Relaxed point defects in TiSi2 (Cmcm)

Each is one defect in a periodic cell, named by the atoms that it adds and removes. Nearby atoms may have rearranged, and its site needn't be the most stable one. Unless it was free, the lattice is the bulk crystal's, which may come from another functional.

Te in place of one Ti atom (Si36TeTi17), relaxed in r2SCAN:
54
Lattice="5.2892 -6.7547 3.5666 5.2892 6.7547 3.5666 0 0 10.6998" pbc="T T T"
Ti 3.525 -1.391 2.658
Si 1.784 0.691 2.687
Si 3.532 3.339 2.713
Te 5.289 -4.835 4.458
Si 3.327 -3.191 4.47
Si 1.763 -0.81 4.478
Si 5.289 -0.791 4.458
Ti 3.533 1.369 4.47
Si 5.289 3.365 4.458
Si 8.794 0.691 6.229
Si 1.767 0.773 6.249
Si 5.298 0.79 6.239
Si 7.046 3.339 6.203
Si 3.549 3.355 6.244
Ti 3.517 -1.372 6.268
Ti 7.053 -1.391 6.259
Ti 5.294 5.322 6.259
Si 5.287 -3.204 6.454
Ti 5.286 -5.375 8.031
Si 1.767 -0.835 8.014
Si 5.3 -0.776 8.035
Si 8.812 -0.842 8.033
Ti 3.542 1.372 8.016
Ti 7.045 1.386 8.029
Si 5.31 3.374 8.01
Si 3.488 -3.409 8.053
Si 7.084 -3.409 8.058
Si 5.289 -3.39 9.808
Ti 3.537 -1.43 9.799
Ti 7.042 -1.43 9.817
Si 1.791 0.686 9.788
Si 8.787 0.686 9.829
Si 5.289 0.796 9.808
Si 3.553 3.343 9.765
Ti 5.289 5.346 9.808
Si 7.026 3.343 9.851
Ti 5.293 -5.375 11.586
Si 3.495 -3.409 11.559
Si 7.091 -3.409 11.563
Si 1.766 -0.842 11.583
Si 5.279 -0.776 11.581
Si 8.812 -0.835 11.603
Ti 3.534 1.386 11.587
Ti 7.037 1.372 11.6
Si 5.269 3.374 11.606
Si 5.291 -3.204 13.163
Ti 7.061 -1.372 13.349
Si 5.281 0.79 13.377
Si 8.811 0.773 13.367
Si 7.029 3.355 13.373
Ti 5.285 5.322 13.358
Si 7.251 -3.191 15.146
Si 8.816 -0.81 15.138
Ti 7.045 1.369 15.146

Te in place of one Si atom (Si35TeTi18), relaxed in r2SCAN:
54
Lattice="5.2892 -6.7547 3.5666 5.2892 6.7547 3.5666 0 0 10.6998" pbc="T T T"
Si 3.412 3.371 2.555
Ti 3.521 -1.395 2.677
Si 1.759 0.803 2.688
Ti 5.289 -5.352 4.458
Si 3.563 -3.37 4.512
Si 1.759 -0.795 4.465
Si 5.289 -0.83 4.458
Ti 3.5 1.371 4.463
Te 5.289 3.386 4.458
Si 5.326 -3.386 6.245
Ti 3.532 -1.399 6.246
Ti 7.058 -1.395 6.24
Si 1.758 0.785 6.246
Si 8.819 0.803 6.228
Si 5.293 0.718 6.254
Ti 5.289 5.381 6.277
Si 3.413 3.374 6.367
Si 7.166 3.371 6.362
Ti 5.3 -5.35 8.031
Si 3.574 -3.373 7.982
Si 7.066 -3.371 8.035
Si 1.765 -0.783 8.022
Si 5.293 -0.818 8.04
Si 8.798 -0.717 8.029
Ti 3.526 1.392 8.025
Ti 7.056 1.396 8.03
Si 5.29 3.379 8.025
Si 5.289 -3.387 9.808
Ti 3.521 -1.392 9.803
Ti 7.057 -1.392 9.813
Si 1.758 0.818 9.79
Si 5.289 0.785 9.808
Si 8.821 0.818 9.826
Si 3.53 3.378 9.803
Si 7.048 3.378 9.813
Ti 5.289 5.361 9.808
Ti 5.279 -5.35 11.585
Si 3.512 -3.371 11.581
Si 7.005 -3.373 11.634
Si 5.285 -0.818 11.576
Si 8.813 -0.783 11.594
Si 1.78 -0.717 11.587
Ti 3.522 1.396 11.586
Ti 7.052 1.392 11.591
Si 5.289 3.379 11.591
Si 7.165 3.374 13.25
Ti 5.29 5.381 13.34
Si 5.252 -3.386 13.372
Ti 7.047 -1.399 13.371
Si 5.286 0.718 13.362
Si 8.82 0.785 13.371
Si 7.015 -3.37 15.104
Si 8.819 -0.795 15.151
Ti 7.078 1.371 15.153
